Relaxed structures from a DFT study of CoCp(CO)2 adsorbed on Ir(111), with a quarter layer of O in fcc hollows (2×2)

They can include metastable forms and reference structures, such as a clean host or a free molecule. Learned potentials proposed many of the starting structures, and made any amorphous part.

A slab (C7CoH5Ir64O6), relaxed in r2SCAN+rVV10 with the first 32 atoms held:
83
Lattice="10.8437 0 0 -5.4218 9.3909 0 0 0 29" pbc="T T F"
Ir 0 1.565 5
Ir 2.711 1.565 5
Ir 5.422 1.565 5
Ir 8.133 1.565 5
Ir -1.355 3.913 5
Ir 1.355 3.913 5
Ir 4.066 3.913 5
Ir 6.777 3.913 5
Ir -2.711 6.261 5
Ir 0 6.261 5
Ir 2.711 6.261 5
Ir 5.422 6.261 5
Ir -4.066 8.608 5
Ir -1.355 8.608 5
Ir 1.355 8.608 5
Ir 4.066 8.608 5
Ir 1.355 0.783 7.213
Ir 4.066 0.783 7.213
Ir 6.777 0.783 7.213
Ir 9.488 0.783 7.213
Ir 0 3.13 7.213
Ir 2.711 3.13 7.213
Ir 5.422 3.13 7.213
Ir 8.133 3.13 7.213
Ir -1.355 5.478 7.213
Ir 1.355 5.478 7.213
Ir 4.066 5.478 7.213
Ir 6.777 5.478 7.213
Ir -2.711 7.826 7.213
Ir 0 7.826 7.213
Ir 2.711 7.826 7.213
Ir 5.422 7.826 7.213
Ir 2.716 0.008 9.397
Ir 1.356 2.342 9.411
Ir 4.077 2.346 9.363
Ir 6.78 2.339 9.409
Ir -1.355 2.352 9.373
Ir -2.7 4.695 9.374
Ir 0.017 4.703 9.419
Ir 2.712 4.718 9.382
Ir 5.406 4.686 9.4
Ir -4.06 7.04 9.368
Ir -1.338 7.039 9.436
Ir 1.366 7.07 9.43
Ir 4.069 7.053 9.408
Ir 0.012 9.379 9.384
Ir 2.702 9.386 9.389
Ir 5.419 9.384 9.368
Ir -0.026 1.548 11.6
Ir 5.467 1.595 11.621
Ir 8.111 1.603 11.62
Ir -1.343 3.907 11.552
Ir 1.317 3.888 11.598
Ir 4.044 3.917 11.595
Ir 6.767 3.874 11.619
Ir -2.74 6.272 11.588
Ir 2.724 6.277 11.581
Ir 5.381 6.26 11.604
Ir -4.082 8.603 11.555
Ir -1.405 8.587 11.589
Ir 4.095 8.576 11.623
Ir 2.642 1.534 11.677
Ir -0.045 6.229 11.757
Ir 1.36 8.585 11.866
O 4.096 0.771 12.883
O 9.485 0.782 12.916
O 2.7 3.153 12.916
O 6.754 5.462 12.899
C 1.293 9.316 13.557
C -0.38 6.491 13.664
Co 1.558 6.544 13.751
H 4.307 5.779 14.204
O -1.228 6.606 14.467
O 6.667 0.435 14.591
C 3.367 6.011 14.68
H 2.346 4.031 14.773
H 3.458 8.226 14.929
C 2.34 5.082 15.008
C 2.928 7.299 15.094
C 1.301 5.79 15.672
C 1.653 7.159 15.726
H 0.371 5.365 16.015
H 1.049 7.958 16.121

A slab (C7CoH5Ir64O6), relaxed in r2SCAN+rVV10 with the first 32 atoms held:
83
Lattice="10.8437 0 0 -5.4218 9.3909 0 0 0 29" pbc="T T F"
Ir 0 1.565 5
Ir 2.711 1.565 5
Ir 5.422 1.565 5
Ir 8.133 1.565 5
Ir -1.355 3.913 5
Ir 1.355 3.913 5
Ir 4.066 3.913 5
Ir 6.777 3.913 5
Ir -2.711 6.261 5
Ir 0 6.261 5
Ir 2.711 6.261 5
Ir 5.422 6.261 5
Ir -4.066 8.608 5
Ir -1.355 8.608 5
Ir 1.355 8.608 5
Ir 4.066 8.608 5
Ir 1.355 0.783 7.213
Ir 4.066 0.783 7.213
Ir 6.777 0.783 7.213
Ir 9.488 0.783 7.213
Ir 0 3.13 7.213
Ir 2.711 3.13 7.213
Ir 5.422 3.13 7.213
Ir 8.133 3.13 7.213
Ir -1.355 5.478 7.213
Ir 1.355 5.478 7.213
Ir 4.066 5.478 7.213
Ir 6.777 5.478 7.213
Ir -2.711 7.826 7.213
Ir 0 7.826 7.213
Ir 2.711 7.826 7.213
Ir 5.422 7.826 7.213
Ir 1.358 2.343 9.411
Ir 6.777 2.345 9.4
Ir -1.352 2.355 9.379
Ir 4.068 2.353 9.382
Ir -2.703 4.694 9.38
Ir 0.001 4.695 9.396
Ir 2.705 4.71 9.401
Ir 5.418 4.691 9.383
Ir -4.059 7.039 9.38
Ir -1.338 7.032 9.437
Ir 1.362 7.041 9.418
Ir 4.079 7.05 9.394
Ir -2.704 9.381 9.372
Ir 0.012 9.376 9.401
Ir 2.697 9.377 9.408
Ir 5.422 9.386 9.365
Ir 0.025 1.567 11.604
Ir 2.667 1.575 11.61
Ir 5.461 1.607 11.63
Ir 8.076 1.616 11.63
Ir -1.343 3.915 11.557
Ir 1.355 3.895 11.583
Ir 4.045 3.924 11.562
Ir 6.774 3.858 11.634
Ir 2.737 6.25 11.61
Ir -2.715 6.288 11.61
Ir 5.368 6.288 11.637
Ir -4.076 8.61 11.56
Ir -1.406 8.59 11.601
Ir 1.359 8.592 11.594
Ir 4.097 8.566 11.602
Ir -0.037 6.255 11.764
O 4.073 0.807 12.873
O 9.463 0.791 12.855
O 6.754 5.46 12.872
O 1.449 8.496 13.608
C -0.228 6.443 13.687
Co 1.572 5.611 13.758
H 1.057 2.593 14.006
H 3.629 3.417 14.069
C 2.218 7.549 14.086
C 1.422 3.506 14.45
C 2.786 3.924 14.524
O -0.94 6.804 14.542
O 3.137 7.737 14.837
C 0.658 4.41 15.235
C 2.853 5.076 15.331
H -0.41 4.362 15.381
H 3.738 5.657 15.529
C 1.535 5.382 15.789
H 1.258 6.198 16.436

A slab (C7CoH5Ir64O6), relaxed in r2SCAN+rVV10 with the first 32 atoms held:
83
Lattice="10.8437 0 0 -5.4218 9.3909 0 0 0 29" pbc="T T F"
Ir 0 1.565 5
Ir 2.711 1.565 5
Ir 5.422 1.565 5
Ir 8.133 1.565 5
Ir -1.355 3.913 5
Ir 1.355 3.913 5
Ir 4.066 3.913 5
Ir 6.777 3.913 5
Ir -2.711 6.261 5
Ir 0 6.261 5
Ir 2.711 6.261 5
Ir 5.422 6.261 5
Ir -4.066 8.608 5
Ir -1.355 8.608 5
Ir 1.355 8.608 5
Ir 4.066 8.608 5
Ir 1.355 0.783 7.213
Ir 4.066 0.783 7.213
Ir 6.777 0.783 7.213
Ir 9.488 0.783 7.213
Ir 0 3.13 7.213
Ir 2.711 3.13 7.213
Ir 5.422 3.13 7.213
Ir 8.133 3.13 7.213
Ir -1.355 5.478 7.213
Ir 1.355 5.478 7.213
Ir 4.066 5.478 7.213
Ir 6.777 5.478 7.213
Ir -2.711 7.826 7.213
Ir 0 7.826 7.213
Ir 2.711 7.826 7.213
Ir 5.422 7.826 7.213
Ir 1.365 7.038 9.345
Ir -0.001 0.002 9.373
Ir 2.721 0.001 9.373
Ir 5.432 0.001 9.381
Ir 1.364 2.324 9.409
Ir -1.346 2.35 9.384
Ir 4.058 2.359 9.41
Ir 6.774 2.356 9.401
Ir -2.701 4.689 9.371
Ir 0.021 4.689 9.422
Ir 2.711 4.69 9.445
Ir 5.414 4.689 9.387
Ir -1.349 7.039 9.413
Ir 4.073 7.034 9.411
Ir -4.065 7.051 9.378
Ir 2.704 9.39 9.384
Ir -1.361 3.936 11.55
Ir 5.486 1.583 11.616
Ir 8.079 1.589 11.617
Ir 6.802 3.873 11.616
Ir -2.675 6.291 11.61
Ir -0.027 6.28 11.603
Ir 2.721 6.311 11.602
Ir 5.399 6.303 11.608
Ir -4.065 8.599 11.558
Ir -1.39 8.578 11.593
Ir 1.357 8.595 11.59
Ir 4.101 8.596 11.599
Ir 0.027 1.57 11.684
Ir 2.674 1.574 11.671
Ir 1.325 3.895 11.793
Ir 4.082 3.943 11.783
O 4.145 0.749 12.87
O 9.402 0.77 12.888
O 6.798 5.487 12.877
O 1.338 7.056 12.919
C 4.259 4.065 13.599
Co 1.367 2.191 13.724
C 0.963 4.142 13.68
H -3.192 8.943 14.293
O 0.639 4.873 14.533
H 10.499 0.205 14.736
O 4.391 4.182 14.736
C 1.873 0.462 14.757
C 0.513 0.799 15.006
H 3.76 1.602 15.118
C 2.688 1.546 15.203
C 0.479 2.09 15.588
C 1.831 2.542 15.72
H -0.405 2.65 15.849
H 2.14 3.505 16.093

A slab (C7CoH5Ir64O6), relaxed in r2SCAN+rVV10 with the first 32 atoms held:
83
Lattice="10.8437 0 0 -5.4218 9.3909 0 0 0 29" pbc="T T F"
Ir 0 1.565 5
Ir 2.711 1.565 5
Ir 5.422 1.565 5
Ir 8.133 1.565 5
Ir -1.355 3.913 5
Ir 1.355 3.913 5
Ir 4.066 3.913 5
Ir 6.777 3.913 5
Ir -2.711 6.261 5
Ir 0 6.261 5
Ir 2.711 6.261 5
Ir 5.422 6.261 5
Ir -4.066 8.608 5
Ir -1.355 8.608 5
Ir 1.355 8.608 5
Ir 4.066 8.608 5
Ir 1.355 0.783 7.213
Ir 4.066 0.783 7.213
Ir 6.777 0.783 7.213
Ir 9.488 0.783 7.213
Ir 0 3.13 7.213
Ir 2.711 3.13 7.213
Ir 5.422 3.13 7.213
Ir 8.133 3.13 7.213
Ir -1.355 5.478 7.213
Ir 1.355 5.478 7.213
Ir 4.066 5.478 7.213
Ir 6.777 5.478 7.213
Ir -2.711 7.826 7.213
Ir 0 7.826 7.213
Ir 2.711 7.826 7.213
Ir 5.422 7.826 7.213
Ir 1.364 7.042 9.346
Ir 0 0.013 9.408
Ir -1.347 2.348 9.4
Ir 1.356 2.327 9.437
Ir 6.789 2.348 9.397
Ir 4.068 2.353 9.374
Ir -2.68 4.68 9.391
Ir 0.007 4.691 9.412
Ir 2.704 4.691 9.42
Ir 5.431 4.69 9.369
Ir -4.056 7.043 9.374
Ir -1.342 7.038 9.417
Ir 4.084 7.038 9.407
Ir -2.706 9.386 9.365
Ir 0.019 9.38 9.385
Ir 2.712 9.382 9.391
Ir 4.102 3.932 11.549
Ir 2.769 1.551 11.576
Ir 5.472 1.589 11.625
Ir 8.047 1.579 11.618
Ir -1.303 3.909 11.593
Ir 6.801 3.854 11.615
Ir -2.658 6.271 11.595
Ir -0.007 6.274 11.609
Ir 2.76 6.274 11.604
Ir 5.414 6.279 11.618
Ir 4.108 8.532 11.611
Ir -4.038 8.579 11.563
Ir -1.378 8.583 11.612
Ir 1.367 8.574 11.594
Ir 1.423 3.935 11.753
Ir 0.108 1.551 11.861
O 9.338 0.687 12.862
O 4.129 0.773 12.905
O 6.8 5.455 12.878
O 1.363 7.009 12.933
C 1.879 3.906 13.632
C 0.781 1.53 13.76
Co 0.029 3.26 13.832
H -1.799 5.581 14.186
H 7.968 3.12 14.288
O 2.716 4.091 14.434
O 1.242 0.755 14.508
C -1.936 3.42 14.725
C -1.362 4.717 14.661
C -0.123 4.683 15.356
H 0.569 5.506 15.446
C -1.056 2.587 15.469
H 9.642 1.535 15.662
C 0.066 3.368 15.871
H 0.925 3.016 16.421

A slab (C7CoH5Ir64O6), relaxed in r2SCAN+rVV10 with the first 32 atoms held:
83
Lattice="10.8437 0 0 -5.4218 9.3909 0 0 0 29" pbc="T T F"
Ir 0 1.565 5
Ir 2.711 1.565 5
Ir 5.422 1.565 5
Ir 8.133 1.565 5
Ir -1.355 3.913 5
Ir 1.355 3.913 5
Ir 4.066 3.913 5
Ir 6.777 3.913 5
Ir -2.711 6.261 5
Ir 0 6.261 5
Ir 2.711 6.261 5
Ir 5.422 6.261 5
Ir -4.066 8.608 5
Ir -1.355 8.608 5
Ir 1.355 8.608 5
Ir 4.066 8.608 5
Ir 1.355 0.783 7.213
Ir 4.066 0.783 7.213
Ir 6.777 0.783 7.213
Ir 9.488 0.783 7.213
Ir 0 3.13 7.213
Ir 2.711 3.13 7.213
Ir 5.422 3.13 7.213
Ir 8.133 3.13 7.213
Ir -1.355 5.478 7.213
Ir 1.355 5.478 7.213
Ir 4.066 5.478 7.213
Ir 6.777 5.478 7.213
Ir -2.711 7.826 7.213
Ir 0 7.826 7.213
Ir 2.711 7.826 7.213
Ir 5.422 7.826 7.213
Ir 0.001 0.006 9.388
Ir 2.713 0.003 9.388
Ir 8.134 0 9.37
Ir -1.349 2.346 9.407
Ir 1.353 2.345 9.44
Ir 4.067 2.342 9.384
Ir 6.791 2.349 9.398
Ir -2.696 4.69 9.378
Ir -0.004 4.68 9.407
Ir 2.708 4.687 9.389
Ir 5.418 4.684 9.374
Ir -1.35 7.035 9.392
Ir 1.355 7.042 9.37
Ir 4.073 7.043 9.387
Ir -4.058 7.059 9.405
Ir 0.009 9.385 9.361
Ir 1.36 8.612 11.544
Ir 5.491 1.588 11.618
Ir 8.067 1.586 11.614
Ir 4.089 3.92 11.557
Ir 6.756 3.85 11.618
Ir -2.653 6.308 11.609
Ir -0.047 6.312 11.611
Ir 2.775 6.306 11.612
Ir 5.349 6.298 11.618
Ir -1.325 8.546 11.607
Ir 4.043 8.534 11.616
Ir -4.063 8.563 11.565
Ir 2.715 1.617 11.724
Ir 1.38 3.916 11.686
Ir 0.075 1.639 11.794
Ir -1.375 3.93 11.794
O 6.761 5.495 12.826
O 4.177 0.721 12.871
O 9.404 0.725 12.853
O 1.364 5.604 12.856
C 1.337 0.862 13.266
C -1.611 3.944 13.605
O -4.089 9.091 13.696
Co 1.641 2.559 13.794
H 3.207 4.84 14.466
O -1.811 3.953 14.739
H 4.183 2.373 14.926
C 2.663 4.012 14.893
H 0.605 4.838 15.118
C 3.184 2.714 15.153
C 1.281 4.009 15.238
C 2.129 1.915 15.677
C 0.95 2.713 15.725
H 2.197 0.867 15.924
H -0.031 2.384 16.032

A slab (C7CoH5Ir64O6), relaxed in r2SCAN+rVV10 with the first 32 atoms held:
83
Lattice="10.8437 0 0 -5.4218 9.3909 0 0 0 29" pbc="T T F"
Ir 0 1.565 5
Ir 2.711 1.565 5
Ir 5.422 1.565 5
Ir 8.133 1.565 5
Ir -1.355 3.913 5
Ir 1.355 3.913 5
Ir 4.066 3.913 5
Ir 6.777 3.913 5
Ir -2.711 6.261 5
Ir 0 6.261 5
Ir 2.711 6.261 5
Ir 5.422 6.261 5
Ir -4.066 8.608 5
Ir -1.355 8.608 5
Ir 1.355 8.608 5
Ir 4.066 8.608 5
Ir 1.355 0.783 7.213
Ir 4.066 0.783 7.213
Ir 6.777 0.783 7.213
Ir 9.488 0.783 7.213
Ir 0 3.13 7.213
Ir 2.711 3.13 7.213
Ir 5.422 3.13 7.213
Ir 8.133 3.13 7.213
Ir -1.355 5.478 7.213
Ir 1.355 5.478 7.213
Ir 4.066 5.478 7.213
Ir 6.777 5.478 7.213
Ir -2.711 7.826 7.213
Ir 0 7.826 7.213
Ir 2.711 7.826 7.213
Ir 5.422 7.826 7.213
Ir 6.784 2.344 9.396
Ir -1.356 2.36 9.39
Ir 1.359 2.351 9.396
Ir 4.073 2.351 9.376
Ir -2.701 4.69 9.398
Ir -0.008 4.703 9.401
Ir 2.717 4.699 9.371
Ir 5.423 4.695 9.371
Ir -4.047 7.033 9.41
Ir -1.347 7.037 9.444
Ir 1.359 7.05 9.399
Ir 4.066 7.053 9.388
Ir -5.415 9.388 9.371
Ir -2.704 9.383 9.375
Ir 0.014 9.381 9.381
Ir 2.704 9.388 9.392
Ir 4.065 3.921 11.541
Ir -4.081 8.642 11.55
Ir 0.052 1.617 11.606
Ir 2.662 1.598 11.633
Ir 5.456 1.608 11.623
Ir 8.094 1.622 11.611
Ir 1.379 3.841 11.623
Ir 6.749 3.837 11.615
Ir -1.353 3.938 11.608
Ir 2.782 6.299 11.605
Ir 5.334 6.311 11.62
Ir -1.346 8.633 11.584
Ir 4.085 8.566 11.62
Ir -0.042 6.277 11.713
Ir -2.675 6.344 11.821
Ir 1.367 8.624 11.769
O 6.617 5.424 12.847
O 1.464 5.456 12.844
O 4.064 0.836 12.878
O 9.498 0.802 12.85
C 1.322 8.586 13.6
Co -1.371 5.326 13.732
C -2.187 6.977 13.709
H -0.536 2.573 14.2
O -2.526 7.84 14.432
H 7.754 3.281 14.671
C -0.863 3.495 14.653
O 1.284 8.546 14.748
C -2.214 3.851 14.943
H 1.043 4.605 14.993
C -0.026 4.549 15.121
C -2.203 5.105 15.601
C -0.845 5.546 15.707
H -3.074 5.662 15.909
H -0.511 6.486 16.117

A slab (Ir64O4), relaxed in r2SCAN+rVV10 with the first 32 atoms held:
68
Lattice="10.8437 0 0 -5.4218 9.3909 0 0 0 25" pbc="T T F"
Ir 0 1.565 5
Ir 2.711 1.565 5
Ir 5.422 1.565 5
Ir 8.133 1.565 5
Ir -1.355 3.913 5
Ir 1.355 3.913 5
Ir 4.066 3.913 5
Ir 6.777 3.913 5
Ir -2.711 6.261 5
Ir 0 6.261 5
Ir 2.711 6.261 5
Ir 5.422 6.261 5
Ir -4.066 8.608 5
Ir -1.355 8.608 5
Ir 1.355 8.608 5
Ir 4.066 8.608 5
Ir 1.355 0.783 7.213
Ir 4.066 0.783 7.213
Ir 6.777 0.783 7.213
Ir 9.488 0.783 7.213
Ir 0 3.13 7.213
Ir 2.711 3.13 7.213
Ir 5.422 3.13 7.213
Ir 8.133 3.13 7.213
Ir -1.355 5.478 7.213
Ir 1.355 5.478 7.213
Ir 4.066 5.478 7.213
Ir 6.777 5.478 7.213
Ir -2.711 7.826 7.213
Ir 0 7.826 7.213
Ir 2.711 7.826 7.213
Ir 5.422 7.826 7.213
Ir 1.357 2.329 9.395
Ir 4.075 2.342 9.379
Ir 6.781 2.345 9.399
Ir 9.488 2.342 9.376
Ir -2.707 4.692 9.377
Ir 0.003 4.694 9.375
Ir 2.714 4.695 9.372
Ir 5.425 4.692 9.379
Ir -4.063 7.041 9.38
Ir -1.363 7.05 9.401
Ir 1.358 7.077 9.42
Ir 4.078 7.052 9.405
Ir -5.418 9.388 9.374
Ir -2.704 9.39 9.378
Ir 0.03 9.375 9.425
Ir 2.688 9.375 9.426
Ir 1.354 3.909 11.547
Ir -0.026 6.232 11.543
Ir 2.742 6.23 11.548
Ir 0.05 1.583 11.626
Ir 2.653 1.598 11.63
Ir 5.461 1.649 11.631
Ir 8.093 1.638 11.627
Ir -1.309 3.932 11.561
Ir 4.022 3.938 11.557
Ir 6.779 3.876 11.632
Ir -2.67 6.281 11.632
Ir 5.385 6.285 11.639
Ir -1.398 8.541 11.626
Ir -4.063 8.607 11.564
Ir 4.115 8.559 11.622
Ir 1.359 8.576 11.717
O 4.072 0.795 12.826
O 9.48 0.801 12.845
O 6.782 5.466 12.869
O 1.345 8.636 13.463

A slab (C7CoH5Ir64O6), relaxed in rev-vdW-DF2 with the first 32 atoms held:
83
Lattice="10.9141 0 0 -5.4571 9.4519 0 0 0 29.1885" pbc="T T F"
Ir 0 1.575 5.033
Ir 2.729 1.575 5.033
Ir 5.457 1.575 5.033
Ir 8.186 1.575 5.033
Ir -1.364 3.938 5.033
Ir 1.364 3.938 5.033
Ir 4.092 3.938 5.033
Ir 6.821 3.938 5.033
Ir -2.729 6.302 5.033
Ir 0 6.302 5.033
Ir 2.729 6.302 5.033
Ir 5.457 6.302 5.033
Ir -4.092 8.664 5.033
Ir -1.364 8.664 5.033
Ir 1.364 8.664 5.033
Ir 4.092 8.664 5.033
Ir 1.364 0.788 7.26
Ir 4.092 0.788 7.26
Ir 6.821 0.788 7.26
Ir 9.55 0.788 7.26
Ir 0 3.15 7.26
Ir 2.729 3.15 7.26
Ir 5.457 3.15 7.26
Ir 8.186 3.15 7.26
Ir -1.364 5.514 7.26
Ir 1.364 5.514 7.26
Ir 4.092 5.514 7.26
Ir 6.821 5.514 7.26
Ir -2.729 7.877 7.26
Ir 0 7.877 7.26
Ir 2.729 7.877 7.26
Ir 5.457 7.877 7.26
Ir -1.362 2.37 9.441
Ir 4.094 2.368 9.443
Ir -2.722 4.725 9.441
Ir 5.454 4.722 9.444
Ir -4.086 7.085 9.442
Ir -2.722 9.442 9.434
Ir 5.456 9.448 9.428
Ir 1.366 2.358 9.477
Ir 6.821 2.36 9.466
Ir 0.003 4.727 9.458
Ir 2.72 4.741 9.461
Ir -1.347 7.077 9.503
Ir 1.37 7.087 9.48
Ir 4.105 7.095 9.46
Ir 0.012 9.438 9.461
Ir 2.713 9.438 9.47
Ir -1.352 3.94 11.631
Ir 4.073 3.949 11.635
Ir -4.102 8.666 11.634
Ir 0.022 1.576 11.678
Ir 2.691 1.582 11.68
Ir 5.492 1.617 11.7
Ir 8.136 1.623 11.702
Ir 1.364 3.922 11.66
Ir 6.819 3.886 11.706
Ir -2.735 6.325 11.682
Ir 2.756 6.291 11.686
Ir 5.407 6.327 11.709
Ir -1.415 8.649 11.674
Ir 1.365 8.647 11.668
Ir 4.123 8.624 11.676
Ir -0.036 6.296 11.834
O 9.525 0.795 12.947
O 4.102 0.811 12.963
O 6.798 5.494 12.962
O 1.436 8.569 13.694
Co 1.573 5.662 13.847
C -0.228 6.457 13.784
H 1.165 2.585 14.06
H 3.716 3.516 14.158
C 2.184 7.629 14.228
C 1.49 3.52 14.51
C 2.841 3.989 14.607
O -0.97 6.801 14.632
O 3.054 7.829 15.043
C 0.678 4.39 15.297
H -0.397 4.297 15.43
C 2.855 5.136 15.435
H 3.723 5.745 15.665
C 1.516 5.385 15.883
H 1.198 6.182 16.549

A slab (C7CoH5Ir64O6), relaxed in vdW-DF2 with the first 32 atoms held:
83
Lattice="11.2731 0 0 -5.6365 9.7628 0 0 0 30.1484" pbc="T T F"
Ir 0 1.627 5.198
Ir 2.818 1.627 5.198
Ir 5.637 1.627 5.198
Ir 8.455 1.627 5.198
Ir -1.409 4.068 5.198
Ir 1.409 4.068 5.198
Ir 4.227 4.068 5.198
Ir 7.045 4.068 5.198
Ir -2.818 6.509 5.198
Ir 0 6.509 5.198
Ir 2.818 6.509 5.198
Ir 5.637 6.509 5.198
Ir -4.227 8.949 5.198
Ir -1.409 8.949 5.198
Ir 1.409 8.949 5.198
Ir 4.227 8.949 5.198
Ir 1.409 0.814 7.499
Ir 4.227 0.814 7.499
Ir 7.045 0.814 7.499
Ir 9.864 0.814 7.499
Ir 0 3.254 7.499
Ir 2.818 3.254 7.499
Ir 5.637 3.254 7.499
Ir 8.455 3.254 7.499
Ir -1.409 5.695 7.499
Ir 1.409 5.695 7.499
Ir 4.227 5.695 7.499
Ir 7.045 5.695 7.499
Ir -2.818 8.136 7.499
Ir 0 8.136 7.499
Ir 2.818 8.136 7.499
Ir 5.637 8.136 7.499
Ir 0 0 9.745
Ir -1.406 2.446 9.748
Ir 4.226 2.443 9.746
Ir -2.808 4.884 9.743
Ir 5.634 4.881 9.745
Ir -4.216 7.323 9.745
Ir -2.813 9.752 9.746
Ir 0.003 9.752 9.744
Ir 2.814 9.757 9.749
Ir 1.409 2.421 9.757
Ir 7.043 2.442 9.777
Ir 0.005 4.882 9.766
Ir 2.807 4.888 9.754
Ir -1.386 7.309 9.817
Ir 1.41 7.317 9.766
Ir 4.244 7.333 9.757
Ir -1.413 4.075 12.005
Ir 4.2 4.083 11.995
Ir 1.397 8.945 12.008
Ir -4.256 8.965 12.012
Ir 0.082 1.701 12.094
Ir 2.704 1.71 12.115
Ir 5.709 1.683 12.116
Ir 8.335 1.695 12.118
Ir 7.033 3.975 12.115
Ir 1.4 4.062 12.073
Ir 2.816 6.52 12.071
Ir -2.792 6.58 12.086
Ir 5.506 6.567 12.114
Ir 4.203 8.841 12.094
Ir -1.457 8.885 12.091
Ir -0.043 6.529 12.296
O 9.84 0.828 13.247
O 4.213 0.849 13.276
O 7.004 5.688 13.276
Co 1.64 5.566 14.167
C -0.174 6.541 14.254
H 4.236 4.295 14.761
C 3.35 4.706 15.223
O -0.837 6.862 15.177
H 1.984 2.93 15.372
H 3.885 6.869 15.511
C 2.164 3.974 15.567
C 3.177 6.068 15.641
C 10.256 0.717 16.018
O -0.44 1.736 16
O 4.048 9.458 16.078
C 1.265 4.877 16.196
C 1.895 6.173 16.244
H 0.276 4.638 16.551
H 1.454 7.073 16.641

A slab (C7CoH5Ir64O6), relaxed in rev-vdW-DF2 with the first 32 atoms held:
83
Lattice="10.9141 0 0 -5.4571 9.4519 0 0 0 29.1885" pbc="T T F"
Ir 0 1.575 5.033
Ir 2.729 1.575 5.033
Ir 5.457 1.575 5.033
Ir 8.186 1.575 5.033
Ir -1.364 3.938 5.033
Ir 1.364 3.938 5.033
Ir 4.092 3.938 5.033
Ir 6.821 3.938 5.033
Ir -2.729 6.302 5.033
Ir 0 6.302 5.033
Ir 2.729 6.302 5.033
Ir 5.457 6.302 5.033
Ir -4.092 8.664 5.033
Ir -1.364 8.664 5.033
Ir 1.364 8.664 5.033
Ir 4.092 8.664 5.033
Ir 1.364 0.788 7.26
Ir 4.092 0.788 7.26
Ir 6.821 0.788 7.26
Ir 9.55 0.788 7.26
Ir 0 3.15 7.26
Ir 2.729 3.15 7.26
Ir 5.457 3.15 7.26
Ir 8.186 3.15 7.26
Ir -1.364 5.514 7.26
Ir 1.364 5.514 7.26
Ir 4.092 5.514 7.26
Ir 6.821 5.514 7.26
Ir -2.729 7.877 7.26
Ir 0 7.877 7.26
Ir 2.729 7.877 7.26
Ir 5.457 7.877 7.26
Ir 0 0.006 9.449
Ir 8.187 0.001 9.432
Ir 4.092 2.356 9.447
Ir -2.715 4.721 9.439
Ir 5.452 4.715 9.434
Ir 1.363 7.087 9.432
Ir 0.007 9.447 9.423
Ir 2.73 0.004 9.45
Ir -1.358 2.362 9.47
Ir 1.361 2.36 9.506
Ir 6.834 2.365 9.465
Ir -0.005 4.71 9.47
Ir 2.723 4.718 9.452
Ir -4.086 7.105 9.463
Ir -1.359 7.082 9.458
Ir 4.099 7.089 9.452
Ir 4.113 3.946 11.631
Ir -4.091 8.614 11.636
Ir 1.368 8.668 11.619
Ir 5.521 1.598 11.689
Ir 8.123 1.593 11.687
Ir 6.796 3.883 11.689
Ir -2.677 6.346 11.68
Ir 2.79 6.346 11.685
Ir 5.387 6.334 11.69
Ir -0.045 6.352 11.684
Ir -1.336 8.606 11.68
Ir 4.068 8.596 11.689
Ir 2.732 1.626 11.803
Ir 1.387 3.943 11.76
Ir 0.068 1.646 11.87
Ir -1.386 3.955 11.86
O 9.46 0.728 12.948
O 6.803 5.532 12.92
O 1.375 5.641 12.945
O 4.207 0.725 12.963
C 1.345 0.864 13.346
C -1.638 3.993 13.681
O -4.114 9.149 13.783
Co 1.623 2.573 13.883
H 3.275 4.794 14.605
O -1.852 4.025 14.82
C 2.675 3.987 15.019
H 4.126 2.271 15.114
H 0.643 4.916 15.188
C 3.129 2.662 15.303
C 1.28 4.049 15.326
C 2.019 1.914 15.8
C 0.873 2.769 15.81
H 2.031 0.859 16.062
H -0.137 2.486 16.096

A slab (C7CoH5Ir64O6), relaxed in vdW-DF2 with the first 32 atoms held:
83
Lattice="11.2731 0 0 -5.6365 9.7628 0 0 0 30.1484" pbc="T T F"
Ir 0 1.627 5.198
Ir 2.818 1.627 5.198
Ir 5.637 1.627 5.198
Ir 8.455 1.627 5.198
Ir -1.409 4.068 5.198
Ir 1.409 4.068 5.198
Ir 4.227 4.068 5.198
Ir 7.045 4.068 5.198
Ir -2.818 6.509 5.198
Ir 0 6.509 5.198
Ir 2.818 6.509 5.198
Ir 5.637 6.509 5.198
Ir -4.227 8.949 5.198
Ir -1.409 8.949 5.198
Ir 1.409 8.949 5.198
Ir 4.227 8.949 5.198
Ir 1.409 0.814 7.499
Ir 4.227 0.814 7.499
Ir 7.045 0.814 7.499
Ir 9.864 0.814 7.499
Ir 0 3.254 7.499
Ir 2.818 3.254 7.499
Ir 5.637 3.254 7.499
Ir 8.455 3.254 7.499
Ir -1.409 5.695 7.499
Ir 1.409 5.695 7.499
Ir 4.227 5.695 7.499
Ir 7.045 5.695 7.499
Ir -2.818 8.136 7.499
Ir 0 8.136 7.499
Ir 2.818 8.136 7.499
Ir 5.637 8.136 7.499
Ir 2.816 0.01 9.743
Ir 8.46 0.008 9.732
Ir 4.224 2.435 9.745
Ir -2.797 4.871 9.747
Ir 5.638 4.873 9.739
Ir -4.218 7.329 9.739
Ir 1.404 7.32 9.734
Ir 0.009 9.757 9.721
Ir 0.005 0.019 9.767
Ir -1.39 2.441 9.802
Ir 1.417 2.441 9.807
Ir 7.059 2.448 9.759
Ir 0 4.854 9.782
Ir 2.809 4.873 9.751
Ir -1.408 7.31 9.759
Ir 4.233 7.323 9.753
Ir 4.257 4.089 11.986
Ir -4.216 8.932 11.984
Ir 1.407 8.947 11.985
Ir 5.72 1.665 12.091
Ir 8.325 1.679 12.081
Ir 7.023 3.963 12.091
Ir -2.735 6.59 12.088
Ir -0.098 6.589 12.09
Ir 2.913 6.572 12.081
Ir 5.529 6.583 12.096
Ir 4.21 8.833 12.083
Ir -1.405 8.865 12.091
Ir 2.807 1.684 12.175
Ir 1.447 3.974 12.153
Ir -1.42 4.074 12.298
Ir 0.148 1.654 12.428
O 7.025 5.713 13.234
O 1.409 5.792 13.242
O 9.696 0.738 13.253
O 4.321 0.76 13.315
C -1.542 4.126 14.156
C 0.819 1.084 14.411
Co 1.825 2.643 14.395
H 3.505 5.049 14.842
O 0.51 0.172 15.092
H 4.574 2.617 15.325
O -1.627 4.156 15.315
C 3.021 4.234 15.354
C 3.595 2.953 15.628
H 0.991 5.066 15.8
C 1.688 4.249 15.878
C 2.626 2.176 16.325
C 1.442 2.985 16.485
H 2.744 1.155 16.649
H 0.522 2.674 16.953
